Relaxed point defects in In2GeTe6 (C2/c)

Each is one defect in a periodic cell, named by the atoms that it adds and removes. Nearby atoms may have rearranged, and its site needn't be the most stable one. Unless it was free, the lattice is the bulk crystal's, which may come from another functional.

One interstitial N atom (Ge6In12NTe36, atomic moments summing to 0.6 μB), relaxed in r2SCAN+rVV10:
55
Lattice="10.4219 0 7.1028 0 13.7007 0 -11.2435 6.8504 6.5709" pbc="T T T"
N 0.118 13.828 1.013
Te 1.202 12.108 1.139
Te 1.271 3.811 1.233
Ge -1.05 4.977 1.673
Te -3.298 3.649 2.031
Te -2.639 12.966 2.356
In 0.924 1.423 2.669
Te -3.482 7.572 2.903
Te 3.588 0.632 3.01
In -5.098 12.238 3.557
In 2.028 5.365 3.852
Te -0.65 6.136 3.95
Te -1.374 14.579 4.249
Te 5.887 7.592 4.506
Te -0.834 10.142 4.608
Te 6.318 3.27 4.799
Ge -3.075 8.824 5.133
Ge 4.032 1.991 5.204
Te -5.329 10.122 5.46
Te 1.814 3.259 5.666
Te -4.665 14.54 5.8
In -7.917 5.473 5.897
Te 2.58 7.686 5.948
Te -5.239 5.998 6.191
In -0.885 12.368 6.357
Te 1.739 13.189 6.485
Te 8.85 6.323 6.628
In 6.252 5.351 6.713
In 0.094 8.552 6.973
Te -9.752 14.4 7.092
In -7.104 15.219 7.062
In 7.228 1.588 7.181
Te -2.45 7.532 7.3
Te 4.599 14.455 7.429
Te -3.431 12.819 7.591
Te 3.769 6.12 7.902
Te 4.44 10.529 8.175
Te -2.643 17.331 8.259
Ge -4.954 18.542 8.495
Ge 2.184 11.799 8.624
Te -0.061 10.522 8.962
Te -7.129 17.219 8.997
Te -6.719 12.89 9.206
Te 0.44 6.059 9.429
In -2.982 14.908 9.611
Te -0.26 14.486 9.881
In 4.299 8.401 10.026
Te -4.613 19.953 10.645
Te 2.642 12.936 10.893
In -1.939 19.27 10.858
Te 1.781 7.695 11.255
Te 2.614 16.802 11.505
Ge 0.256 15.775 12.042
Te -1.803 17.22 12.765
Te -1.389 7.808 12.944

One interstitial B atom (BGe6In12Te36, charge +3), loosely relaxed in r2SCAN+rVV10:
55
Lattice="10.4219 0 7.1028 0 13.7007 0 -11.2435 6.8504 6.5709" pbc="T T T"
B -0.139 11.412 0.417
Te 0.551 13.452 0.496
Ge -0.935 4.81 1.334
Te 0.838 10.018 1.738
Te -3.036 8.077 2.597
Te -2.532 12.808 2.7
In 1.176 2.021 3.133
Te 3.348 14.018 3.066
Te -0.725 5.874 3.706
In -5.075 11.986 3.908
Te 5.629 7.601 3.981
In 2.021 5.884 4.158
Te -1.319 14.742 4.321
Te -7.73 12.382 4.764
Ge 4.224 1.835 4.985
Ge -2.611 8.753 5.094
Te -4.575 4.482 5.289
Te -0.401 10.22 5.251
Te 2.087 3.377 5.542
Te -4.993 9.689 5.693
In -7.377 18.576 5.724
Te -4.471 15.257 5.81
Te 8.812 10.589 6.118
In 6.246 5.15 6.213
Te 2.767 7.856 6.189
In -0.943 12.695 6.425
Te 8.654 6.595 6.602
Te -1.818 6.788 6.64
In -7.149 15.136 6.644
Te 4.562 13.952 7.014
Te -3.638 12.596 7.204
Te -9.997 10.404 7.337
In 0.316 8.229 7.669
In 7.086 14.74 7.719
Te 4.08 6.056 7.839
Ge -4.569 18.13 7.982
Te 0.896 13.825 8.223
Te -2.211 16.972 8.41
Te -7.156 17.459 8.429
Te 4.254 10.683 8.52
Te -7.157 12.973 8.728
Te 7.105 3.637 8.797
In -3.101 14.432 9.254
Te -4.398 6.621 9.379
Ge 1.956 11.668 9.44
Te 0.684 5.783 9.692
Te 0.073 9.94 9.825
In 4.605 8.303 10.135
In -2.087 19.347 10.583
Te -4.893 10.011 10.845
Te -0.943 13.428 10.76
Te 2.199 7.311 11.521
Te 1.893 16.368 11.523
Te -1.999 7.964 12.453
Ge -0.35 15.57 12.905

One interstitial B atom (BGe6In12Te36, charge +1), loosely relaxed in r2SCAN+rVV10:
55
Lattice="10.4219 0 7.1028 0 13.7007 0 -11.2435 6.8504 6.5709" pbc="T T T"
Te 1.197 12.032 1.147
Te 1.214 3.729 1.241
Ge -1.096 4.908 1.668
Te -3.354 3.604 1.986
Te -2.691 12.712 2.245
Te -3.572 7.515 2.901
Te 3.368 13.972 3.033
In 1.037 1.752 3.261
In -5.062 12.164 3.632
In 1.958 5.463 3.91
Te -0.775 5.99 3.992
Te -1.484 14.403 4.092
Te 5.957 7.463 4.344
Te -0.829 10.028 4.547
Te 6.375 3.259 4.674
Te -8.079 17.166 5.043
Ge 4.172 1.798 5.051
Ge -3.107 8.754 5.134
Te -5.362 10.047 5.505
Te 1.947 3.198 5.633
Te -4.605 14.433 5.767
Te 2.602 7.685 5.921
Te -5.344 5.891 6.086
In -8.097 6.282 6.099
In -0.889 12.275 6.247
In 6.306 5.358 6.633
Te 8.938 6.278 6.633
Te 1.597 13.371 6.706
In 7.27 1.76 6.978
In 0.074 8.522 6.952
Te 4.825 14.203 7.219
In -7.028 14.381 7.188
Te -2.456 7.462 7.289
B -8.671 17.106 7.3
Te -9.791 15.053 7.412
Te -3.282 12.873 7.641
Te 3.798 6.07 7.828
Te -2.57 17.296 7.843
Te 4.349 10.539 8.156
Ge -4.868 18.383 8.332
Ge 2.127 11.816 8.708
Te -6.987 16.798 8.822
Te -0.133 10.523 8.92
Te -6.653 12.473 9.284
Te 0.281 6.005 9.532
In -2.802 15.233 9.717
Te -0.118 14.464 9.943
In 4.234 8.45 10.034
Te -4.781 19.615 10.606
Te 2.71 13.005 10.961
Te 1.578 7.988 11.062
In -2.026 19.616 11.218
Ge 0.019 15.922 12.025
Te -2.332 16.989 12.351
Te -1.414 7.886 13.091

One interstitial B atom (BGe6In12Te36, charge -1), loosely relaxed in r2SCAN+rVV10:
55
Lattice="10.4219 0 7.1028 0 13.7007 0 -11.2435 6.8504 6.5709" pbc="T T T"
Te 0.953 12.656 1.043
Te 1.252 3.638 1.166
Ge -1.006 4.89 1.622
Te -3.224 3.506 2.007
Te 2.737 10.92 2.439
Te -2.63 12.897 2.387
Te 3.94 0.894 2.902
In 1.22 1.386 2.876
Te -3.628 7.599 2.935
In -5.059 12.321 3.729
In 2.037 5.373 3.859
Te -0.687 6.015 3.927
Te 5.906 7.639 4.031
Te -1.275 14.568 4.164
Te -0.743 10.115 4.473
Te 6.374 3.412 4.773
Ge -2.991 8.809 5.142
Ge 4.17 2.045 5.186
Te -8.199 16.92 5.214
Te 1.862 3.201 5.628
Te -5.174 10.204 5.662
In -8.137 6.042 5.799
Te 2.706 7.67 5.853
Te -4.431 14.476 5.934
In -0.735 12.356 6.224
Te -5.446 6.056 6.378
Te 1.864 13.208 6.521
Te 8.849 6.215 6.565
In 0.207 8.634 6.797
In 6.259 5.248 6.909
In 7.405 1.65 6.956
Te -2.25 7.409 7.213
Te 4.862 14.34 7.278
Te -9.893 14.577 7.326
B -8.391 16.24 7.389
Te -3.085 12.807 7.679
Te -2.522 17.295 7.665
Te 3.808 6.164 7.901
In -6.352 15.373 7.905
Te 4.532 10.523 8.337
Ge -5.248 17.987 8.341
Ge 2.284 11.813 8.679
Te 0.027 10.507 8.876
Te -0.448 4.983 8.965
Te -6.746 12.533 9.03
In -2.711 15.258 9.653
Te -0.108 14.412 9.964
In 4.255 8.671 10.464
Te -4.945 19.233 10.631
Te 1.697 7.689 10.762
Te 2.66 12.984 10.973
In -2.208 19.343 11.026
Ge -0.136 15.702 12.202
Te -2.507 16.815 12.341
Te -1.369 7.856 12.536

One interstitial B atom (BGe6In12Te36, atomic moments summing to 0.6 μB), loosely relaxed in r2SCAN+rVV10:
55
Lattice="10.4219 0 7.1028 0 13.7007 0 -11.2435 6.8504 6.5709" pbc="T T T"
Te 1.262 12.207 1.123
Te 1.222 3.64 1.165
Te 1.157 8.442 1.16
Ge -1.028 4.868 1.635
Te -2.673 12.81 2.35
Te -3.61 7.61 2.914
Te 3.301 13.891 3.106
In 1.091 1.824 3.295
In -5.036 12.441 3.83
Te -0.748 6 3.948
In 2.013 5.605 4.04
Te 5.93 7.455 4.249
Te -1.431 14.517 4.153
Te -0.615 10.14 4.516
Te 6.403 3.245 4.561
Ge 4.217 1.793 5.031
Ge -2.925 8.848 5.091
Te -8.304 17.071 5.087
Te -5.119 10.22 5.633
Te 2.038 3.258 5.658
In -8.151 6.249 5.808
Te -5.362 5.873 6.031
Te 2.755 7.726 6.015
Te -4.489 14.538 5.998
In -0.715 12.404 6.237
In 6.332 5.352 6.488
Te 8.999 6.168 6.555
In 7.418 1.758 6.869
In 0.197 8.623 6.894
In -7.328 14.323 6.878
Te 1.654 13.614 6.967
Te -2.271 7.379 7.148
Te 4.98 14.203 7.183
B -8.755 17.175 7.357
Te -3.128 12.813 7.673
Te -2.635 17.159 7.769
Te 3.997 6.083 7.881
Te 4.435 10.654 8.311
Ge -5.02 18.399 8.306
Ge 2.171 11.859 8.823
Te -7.033 16.725 8.755
Te -0.085 10.53 8.918
Te 7.134 3.575 9.007
Te -0.619 4.977 8.995
Te -6.758 12.522 9.173
In -2.765 15.055 9.756
Te -0.085 14.452 10.138
In 4.295 8.745 10.384
Te -4.923 19.501 10.635
Te 1.718 7.838 10.747
In -2.181 19.443 11.204
Te 2.61 12.855 11.269
Ge -0.241 15.865 12.288
Te -2.64 16.885 12.388
Te -1.314 7.905 12.687

One interstitial B atom (BGe6In12Te36, charge +2, atomic moments summing to 0.6 μB), relaxed in r2SCAN+rVV10:
55
Lattice="10.4219 0 7.1028 0 13.7007 0 -11.2435 6.8504 6.5709" pbc="T T T"
Te 0.53 12.994 0.818
Te 1.122 8.46 1.079
Te 1.267 3.637 1.174
Ge -0.997 4.847 1.618
Te -3.296 3.608 1.995
Te -2.691 12.879 2.401
Te -3.425 7.565 2.814
Te 3.574 0.443 2.952
In 1.05 1.567 3.074
In -5.11 12.373 3.83
In 2.036 5.442 3.894
Te -0.692 5.967 3.929
Te 5.949 7.447 4.316
Te -1.392 14.482 4.275
Te -0.643 10.025 4.591
Te 6.504 3.113 4.734
Ge -2.936 8.781 5.049
Ge 4.214 1.869 5.078
Te -8.314 17.256 5.078
Te -5.188 10.059 5.505
Te 1.985 3.174 5.579
Te -5.385 5.879 5.942
Te 2.686 7.673 5.905
Te -4.489 14.498 5.916
In -8.107 6.34 6.297
In -0.822 12.168 6.381
In 6.372 5.285 6.566
Te 9.003 6.213 6.582
In -7.236 14.139 6.81
Te 1.472 13.586 6.985
In 0.176 8.302 7.074
Te 4.733 14.035 7.104
B -8.296 16.469 7.136
Te -2.438 7.396 7.18
In 7.239 1.448 7.325
Te -3.254 12.788 7.688
Te 3.948 6.114 7.816
Te -2.575 17.299 7.906
Te 4.371 10.659 8.225
Ge -4.944 18.377 8.177
Ge 2.084 11.803 8.79
Te -7.054 16.905 8.845
Te -0.131 10.409 8.933
Te -6.672 12.516 9.187
Te 0.646 6.009 9.49
In -2.816 15.102 9.675
In 4.405 8.547 10.075
Te -0.091 14.591 10.071
Te -4.743 19.75 10.351
In -1.997 19.213 10.517
Te 1.758 8.015 11.102
Te 2.543 12.782 11.247
Ge -0.231 15.964 12.241
Te -2.563 17.075 12.302
Te -1.553 7.74 12.614

One interstitial F atom (FGe6In12Te36, charge -1), loosely relaxed in r2SCAN+rVV10:
55
Lattice="10.4219 0 7.1028 0 13.7007 0 -11.2435 6.8504 6.5709" pbc="T T T"
Te 0.505 12.663 1.015
Te 1.283 3.545 1.311
Ge -0.99 4.846 1.623
Te -3.262 3.593 1.953
Te -2.757 12.924 2.43
F 1.121 11.392 2.543
Te -3.459 7.546 2.829
In 1.044 1.174 2.875
Te 3.771 0.704 3.016
In -5.169 12.147 3.664
In 2.041 5.214 3.828
Te -0.591 6.106 3.844
Te -1.393 14.517 4.278
Te 5.857 7.672 4.433
Te -0.794 10.048 4.62
Te 6.289 3.289 4.759
Ge -3.037 8.774 5.076
Ge 4.071 1.946 5.268
Te -5.321 10 5.489
Te 1.82 3.163 5.722
Te -4.703 14.4 5.81
Te 2.529 7.595 5.942
Te -5.531 6.19 6.273
In -0.916 12.243 6.388
In -8.155 18.991 6.443
Te 8.991 6.124 6.512
Te 1.726 13.069 6.461
In 6.314 5.421 6.632
In 7.317 1.638 7.012
In -7.177 15.162 7.001
In 0.064 8.345 7.117
Te -9.826 14.351 7.097
Te -2.531 7.388 7.203
Te 4.764 14.319 7.394
Te -3.359 12.871 7.699
Te 3.831 6.065 7.856
Te -2.722 17.288 7.891
Te 4.432 10.443 8.21
Ge -4.96 18.505 8.389
Ge 2.171 11.71 8.613
Te -7.25 17.305 8.828
Te -0.093 10.447 8.97
Te -6.74 12.888 9.19
Te 0.48 5.965 9.353
Te -0.268 14.368 9.799
In -2.892 15.278 9.819
In 4.298 8.3 10.042
Te -4.661 19.721 10.66
In -1.921 19.365 10.816
Te 2.588 12.916 10.861
Te 1.844 7.527 11.23
Te 2.426 16.897 11.636
Ge 0.144 15.653 12.006
Te -2.131 16.946 12.331
Te -1.378 7.831 12.662

One interstitial F atom (FGe6In12Te36, charge +1), loosely relaxed in r2SCAN+rVV10:
55
Lattice="10.4219 0 7.1028 0 13.7007 0 -11.2435 6.8504 6.5709" pbc="T T T"
Te 0.868 3.156 0.84
Te 0.627 12.794 0.989
Ge -1.115 4.808 1.59
F 2.113 4.585 2.02
Te -3.451 3.775 2.116
Te -2.703 12.955 2.473
Te -3.436 7.651 2.705
Te 3.91 0.891 2.904
In 1.199 1.392 3.171
In -5.164 12.156 3.675
Te -0.634 5.891 3.876
In 2.131 5.649 4.023
Te -1.38 14.6 4.293
Te 5.921 7.86 4.541
Te -0.737 10.131 4.673
Te 6.5 3.289 4.92
Ge -2.96 8.779 4.972
Ge 4.222 2.032 5.203
Te 1.919 3.266 5.54
Te -5.23 10.006 5.511
Te -4.689 14.453 5.854
Te 2.596 7.826 6.035
Te -5.501 6.308 6.328
Te 1.733 13.003 6.318
In -8.119 19.099 6.307
In -0.936 12.307 6.486
In 6.276 5.547 6.591
Te 8.964 6.214 6.555
Te -2.368 7.216 6.966
Te -9.712 14.219 6.97
In -7.129 15.205 7.117
In 0.072 8.472 7.203
Te 4.593 14.262 7.302
In 7.142 1.55 7.555
Te -3.412 12.855 7.733
Te 3.798 6.086 7.835
Te -2.798 17.247 7.97
Te 4.484 10.482 8.227
Ge -5.014 18.63 8.462
Ge 2.223 11.776 8.559
Te -7.308 17.415 8.871
Te -0.085 10.591 9.018
Te -6.634 13.057 9.327
Te 0.555 6.154 9.369
Te -0.092 14.578 9.653
In -2.814 15.088 9.852
In 4.32 8.35 10.082
In -1.912 18.806 10.286
Te -4.452 19.881 10.664
Te 2.636 13.043 10.772
Te 1.829 7.696 11.301
Te 2.548 16.945 11.633
Ge 0.28 15.677 11.976
Te -1.995 16.917 12.366
Te -1.424 7.896 13.069

One interstitial F atom (FGe6In12Te36, atomic moments summing to 0.6 μB), loosely relaxed in r2SCAN+rVV10:
55
Lattice="10.4219 0 7.1028 0 13.7007 0 -11.2435 6.8504 6.5709" pbc="T T T"
Te 0.858 3.053 0.783
Te 0.599 12.474 1.048
Ge -1.075 4.767 1.525
Te -3.417 3.768 2.036
F 2.23 4.415 2.098
Te -2.772 13.002 2.368
Te -3.45 7.691 2.687
In 1.107 14.68 2.849
Te 3.859 0.882 3.005
In -5.125 12.152 3.647
Te -0.593 5.977 3.731
In 2.123 5.472 4.027
Te -1.396 14.589 4.209
Te 5.933 7.854 4.529
Te -7.887 16.957 4.618
Te -0.703 10.125 4.663
Te 6.216 3.447 4.79
Ge -2.939 8.797 4.96
Ge 4.019 2.076 5.291
Te -5.19 10.035 5.529
Te 1.72 3.215 5.625
Te -4.679 14.47 5.872
Te 2.562 7.754 6.006
In -0.937 12.399 6.335
Te 9.036 6.1 6.433
Te -5.56 6.323 6.377
Te 1.737 13.087 6.417
In 6.311 5.628 6.607
In -8.103 18.927 6.611
Te -2.329 7.197 6.924
In 7.122 1.876 7.095
Te -9.735 14.289 7.081
In 0.101 8.474 7.242
In -7.115 15.187 7.151
Te 4.656 14.377 7.387
Te -3.346 12.899 7.734
Te 3.825 6.127 7.856
Te -2.705 17.313 8.01
Te 4.424 10.486 8.233
Ge -4.929 18.677 8.502
Ge 2.177 11.775 8.62
Te -0.114 10.577 9.045
Te -7.135 17.345 8.994
Te -6.651 13.052 9.329
Te 0.62 6.182 9.432
Te -0.067 14.561 9.714
In -2.783 15.129 9.861
In 4.303 8.388 10.127
In -1.846 18.854 10.351
Te -4.379 19.975 10.688
Te 2.643 12.976 10.863
Te 1.882 7.674 11.406
Ge 0.276 15.669 12.033
Te -2.015 16.91 12.378
Te -1.53 8.137 12.814

One interstitial Ni atom (Ge6In12NiTe36, charge +2), loosely relaxed in r2SCAN+rVV10:
55
Lattice="10.4219 0 7.1028 0 13.7007 0 -11.2435 6.8504 6.5709" pbc="T T T"
Te 0.571 12.847 0.967
Te 1.301 3.519 1.398
Ni -0.961 7.116 1.427
Ge -0.977 4.82 1.506
Te -3.009 8.429 2.057
Te -3.197 3.61 2.231
Te -2.694 12.883 2.597
Te 3.727 0.768 3.116
In 0.997 1.231 3.104
Te 0.112 7.062 3.572
In -5.242 12.107 3.688
In 2.153 5.095 3.777
Te -1.48 14.614 4.422
Te 5.846 7.923 4.613
Ge -2.687 8.943 4.573
Te -0.51 10.339 4.871
Te 6.322 3.234 4.966
Ge 4.09 1.954 5.382
Te -5.025 9.787 5.379
Te 1.83 3.223 5.815
Te -1.959 6.711 5.88
Te -4.886 14.43 5.904
Te -5.413 6.207 6.126
Te 2.618 7.611 6.17
Te 8.786 6.003 6.325
In -8.113 19.193 6.324
Te 1.643 13.112 6.63
In -1.046 12.432 6.672
Te -9.881 14.08 6.946
In 6.244 5.115 7.016
In 0.064 8.295 7.276
In -7.274 15.282 7.296
In 7.244 1.336 7.486
Te 4.569 14.325 7.554
Te -3.604 12.831 7.774
Te -2.733 17.299 8.033
Te 3.816 6.003 8.09
Te 4.386 10.494 8.265
Ge -4.954 18.653 8.342
Ge 2.046 11.632 8.725
Te -7.291 17.563 8.928
Te -0.28 10.425 9.095
Te 0.518 6.058 9.402
Te -6.662 13.092 9.364
Te -0.261 14.514 9.775
In -2.992 15.077 9.783
In 4.448 8.232 9.974
Te -4.418 6.505 10.329
In -1.944 19.029 10.588
Te 2.498 12.83 10.977
Te 1.834 7.683 11.25
Te 2.374 16.873 11.788
Ge 0.037 15.724 12.027
Te -2.185 16.983 12.494
Te -1.503 7.655 12.803

One interstitial Ni atom (Ge6In12NiTe36, charge +4), loosely relaxed in r2SCAN+rVV10:
55
Lattice="10.4219 0 7.1028 0 13.7007 0 -11.2435 6.8504 6.5709" pbc="T T T"
Te 0.689 3.767 0.785
Te 0.934 12.91 1.05
Te 1.485 8.154 1.625
Ge -1.562 4.494 1.939
Te -2.927 12.739 2.492
In 1.304 1.679 2.661
In 1.846 5.388 3.043
Te -3.756 6.985 3.277
Te 5.639 7.614 3.965
Te -1.398 14.584 3.99
Te -0.78 5.22 4.284
In -5.136 12.719 4.274
Te -0.745 10.071 4.512
Ge 4.456 2.197 4.625
Te 6.809 3.368 5.03
Te 2.006 3.148 5.135
Ge -3.021 8.875 5.192
Te 5.242 13.436 5.53
Te 2.428 7.513 5.618
Te -5.261 10.142 5.628
In -8.044 5.666 5.889
Te -5.246 5.653 5.974
In -0.675 12.599 5.96
In 6.153 5.891 6.118
Te 8.762 10.158 6.176
Te -4.676 14.617 6.477
Te 1.855 13.463 6.8
In 0.202 8.686 6.923
Ni -4.909 12.204 7.007
In -7.22 15.733 7.121
Te -2.232 7.321 7.161
In 7.094 14.857 7.395
Te 3.643 5.846 7.481
Te 8.237 6.885 7.877
Te 4.497 10.456 8.036
Te -2.646 12.553 7.978
Te -2.516 17.247 8.402
Ge -4.825 18.596 8.42
Te -7.034 8.838 8.591
Ge 2.318 11.758 8.705
Te -6.474 11.878 8.905
Te 0.108 10.432 9.084
Te 6.588 3.244 9.229
Te -7.123 17.735 9.171
Te 0.453 5.95 9.426
In 4.204 8.041 9.355
Te -4.072 7.003 9.909
In -2.875 15.017 10.148
Te 2.63 13.132 10.874
In -1.845 19.081 10.925
Te 1.868 7.75 11.026
Te -1.007 13.474 11.62
Te 1.929 16.768 11.809
Te -1.444 7.557 12.938
Ge -0.228 15.627 12.883

One interstitial Ni atom (Ge6In12NiTe36), relaxed in r2SCAN+rVV10:
55
Lattice="10.4219 0 7.1028 0 13.7007 0 -11.2435 6.8504 6.5709" pbc="T T T"
Te 1.218 3.655 1.346
Te 1.239 12.125 1.515
Ge -1.041 4.909 1.737
Ni -0.97 13.214 1.692
Te -3.134 12.042 1.882
Te -3.309 3.621 1.968
Te 3.489 0.653 3.082
Te -3.653 7.421 3.056
In 1.068 1.936 3.559
In 2.056 5.575 3.892
In -5.03 12.496 3.898
Te -1.324 14.259 3.881
Te -0.698 6.023 4.045
Te 5.85 7.667 4.441
Te -0.878 10.032 4.585
Te 6.423 3.419 4.681
Ge 4.223 2 5.206
Ge -3.149 8.807 5.183
Te -5.382 10.169 5.529
Te 2.061 3.432 5.811
Te -4.466 14.686 5.767
In -8.189 5.666 5.997
Te 2.564 7.721 5.989
In -0.836 12.371 6.202
Te -5.456 6.096 6.262
Te 1.845 13.065 6.312
In 6.287 5.539 6.606
Te 8.94 6.347 6.737
In -7.083 15.467 6.78
In 7.365 1.857 6.899
Te -9.543 14.206 6.896
In 0.02 8.523 7.002
Te -2.55 7.584 7.384
Te 4.882 14.375 7.357
Te -3.251 12.998 7.612
Te 3.819 6.141 7.897
Te 4.462 10.376 8.015
Te -2.749 17.424 8.118
Ge 2.286 11.759 8.498
Ge -5.069 18.596 8.517
Te -0.008 10.567 8.9
Te -7.207 17.178 8.993
Te -6.708 12.901 9.162
Te 0.382 6.132 9.447
Te -0.224 14.428 9.715
In -2.856 15.275 9.927
In 4.255 8.581 10.173
Te 2.644 12.898 10.786
In -2.013 19.149 10.826
Te -4.722 19.801 10.775
Te 1.647 7.843 11.254
Te 2.467 17.008 11.495
Ge 0.237 15.651 11.936
Te -2.048 16.844 12.47
Te -1.476 7.349 13.144

One interstitial Ni atom (Ge6In12NiTe36, charge -2, atomic moments summing to 1.5 μB), loosely relaxed in r2SCAN+rVV10:
55
Lattice="10.4219 0 7.1028 0 13.7007 0 -11.2435 6.8504 6.5709" pbc="T T T"
Te 1.29 3.73 1.413
Ge -1.019 4.969 1.734
Te 1.139 12.017 1.669
Ni -0.954 13.34 1.686
Te -3.321 3.722 1.945
Te -3.542 7.629 2.877
Te 3.261 13.994 3.157
In -5.077 12.188 3.422
In 1.084 1.955 3.588
Te -1.455 14.626 3.804
In 2.037 5.516 4.035
Te -0.695 6.117 4.024
Te 5.906 7.713 4.406
Te 6.355 3.405 4.6
Te -0.779 10.125 4.706
Ge -3.079 8.879 5.101
Ge 4.226 1.823 5.166
Te -5.326 10.182 5.483
Te -4.568 14.487 5.564
In -0.926 12.731 5.848
Te 2.094 3.321 5.878
Te 2.481 7.683 6.061
Te -5.444 6.144 6.169
In -8.121 19.098 6.311
In 6.336 5.595 6.454
Te 9.04 6.243 6.622
Te 1.718 13.065 6.572
In -7.043 15.328 6.684
In 7.337 1.986 6.854
Te -9.648 14.459 7.136
Te -2.537 7.5 7.23
In -0.002 8.607 7.215
Te 5.07 14.149 7.266
Te -3.234 13.018 7.515
Te 3.899 6.125 7.873
Te -2.445 17.413 7.878
Te 4.077 10.344 8.184
Ge -4.739 18.556 8.308
Ge 1.935 11.695 8.763
Te 7.493 11.862 8.798
Te -6.838 17.126 8.793
Te -0.29 10.479 9.239
Te -6.783 12.946 9.218
Te 0.281 6.028 9.518
In -2.833 15.359 9.729
Te -0.279 14.291 9.947
In 4.231 8.439 10.226
Te -4.663 19.772 10.604
Te 2.657 12.937 10.908
In -1.966 19.538 11.247
Te 1.755 7.581 11.36
Te 2.406 16.976 11.494
Ge 0.161 15.715 12.053
Te -2.145 16.94 12.389
Te -1.385 7.787 13.221

One interstitial Ni atom (Ge6In12NiTe36, charge -3, atomic moments summing to 0.9 μB), loosely relaxed in r2SCAN+rVV10:
55
Lattice="10.4219 0 7.1028 0 13.7007 0 -11.2435 6.8504 6.5709" pbc="T T T"
Te 1.32 3.772 1.403
Te 1.121 12.001 1.638
Ge -1.003 4.987 1.731
Ni -0.999 13.283 1.66
Te -2.79 11.596 1.792
Te -3.312 3.745 1.983
Te -3.678 7.516 2.98
Te 3.119 13.806 3.09
In -5.043 12.137 3.325
In 1.122 1.97 3.561
Te -1.445 14.735 3.705
Te -0.672 6.144 4.009
In 2.068 5.542 4.051
Te 5.965 7.687 4.413
Te -0.923 10.231 4.513
Te 6.422 3.408 4.647
Ge 4.263 1.74 5.103
Ge -3.161 8.861 5.139
Te -5.383 10.213 5.5
Te -4.546 14.531 5.538
In -0.916 12.859 5.735
Te 2.119 3.313 5.842
Te 2.522 7.716 6.042
In -8.167 19.19 6.222
Te -5.455 6.175 6.293
In 6.353 5.576 6.488
Te 1.748 12.974 6.493
Te 9.047 6.288 6.643
In -6.984 15.37 6.705
In 7.305 1.96 6.924
In 0.001 8.898 6.905
Te -9.571 14.423 7.099
Te -2.411 7.548 7.256
Te 4.984 14.258 7.393
Te -3.176 13.094 7.485
Te 3.903 6.115 7.859
Te -2.398 17.516 7.962
Te 4.088 10.322 8.206
Ge -4.754 18.602 8.434
Ge 1.935 11.687 8.747
Te -6.806 17.101 8.859
Te -0.254 10.416 9.209
Te -6.735 12.925 9.217
Te -0.017 5.716 9.467
In -2.778 15.38 9.771
Te -0.21 14.33 9.914
In 4.124 8.442 10.295
Te -4.736 19.718 10.783
Te 2.691 12.936 10.873
Te 1.62 7.464 11.213
In -2.024 19.556 11.426
Te 2.48 16.985 11.503
Ge 0.225 15.726 12.045
Te -2.109 16.892 12.466
Te -1.377 7.879 13.283

One interstitial Ni atom (Ge6In12NiTe36, charge -1, atomic moments summing to 0.7 μB), loosely relaxed in r2SCAN+rVV10:
55
Lattice="10.4219 0 7.1028 0 13.7007 0 -11.2435 6.8504 6.5709" pbc="T T T"
Te 1.234 3.645 1.375
Ge -1.039 4.891 1.724
Te 1.255 12.173 1.661
Ni -0.941 13.26 1.707
Te -3.298 3.59 1.939
Te -3.635 7.486 2.978
Te 3.448 0.567 3.112
In 1.08 1.926 3.596
In -5.013 12.407 3.733
In 2.036 5.561 3.916
Te -1.323 14.313 3.908
Te -0.715 6.031 4.018
Te 5.886 7.648 4.455
Te 6.397 3.457 4.636
Te -0.869 10.069 4.598
Ge 4.214 1.995 5.183
Ge -3.132 8.805 5.151
Te -5.348 10.184 5.523
Te -4.5 14.629 5.668
Te 2.055 3.425 5.828
Te 2.544 7.701 5.989
In -8.2 19.313 6.123
Te -5.46 6.087 6.239
In -0.881 12.451 6.156
Te 1.794 13.082 6.415
In 6.308 5.55 6.585
Te 8.986 6.286 6.689
In -7.056 15.435 6.736
In 7.331 1.882 6.815
In 0.025 8.575 7.02
Te -9.568 14.287 6.999
Te -2.518 7.524 7.317
Te 4.886 14.37 7.327
Te -3.288 13.022 7.585
Te 3.835 6.131 7.886
Te -2.611 17.413 8.032
Te 4.287 10.346 8.079
Ge -4.925 18.555 8.446
Ge 2.16 11.733 8.59
Te 7.314 12.123 8.82
Te -6.986 17.104 8.944
Te -0.125 10.542 8.983
Te -6.73 12.905 9.19
Te 0.369 6.111 9.473
Te -0.239 14.365 9.807
In -2.852 15.307 9.866
In 4.23 8.554 10.221
Te -4.686 19.82 10.69
Te 2.657 12.896 10.838
In -1.984 19.258 10.952
Te 1.662 7.779 11.31
Te 2.427 17.024 11.512
Ge 0.214 15.66 11.992
Te -2.079 16.862 12.458
Te -1.497 7.443 13.148
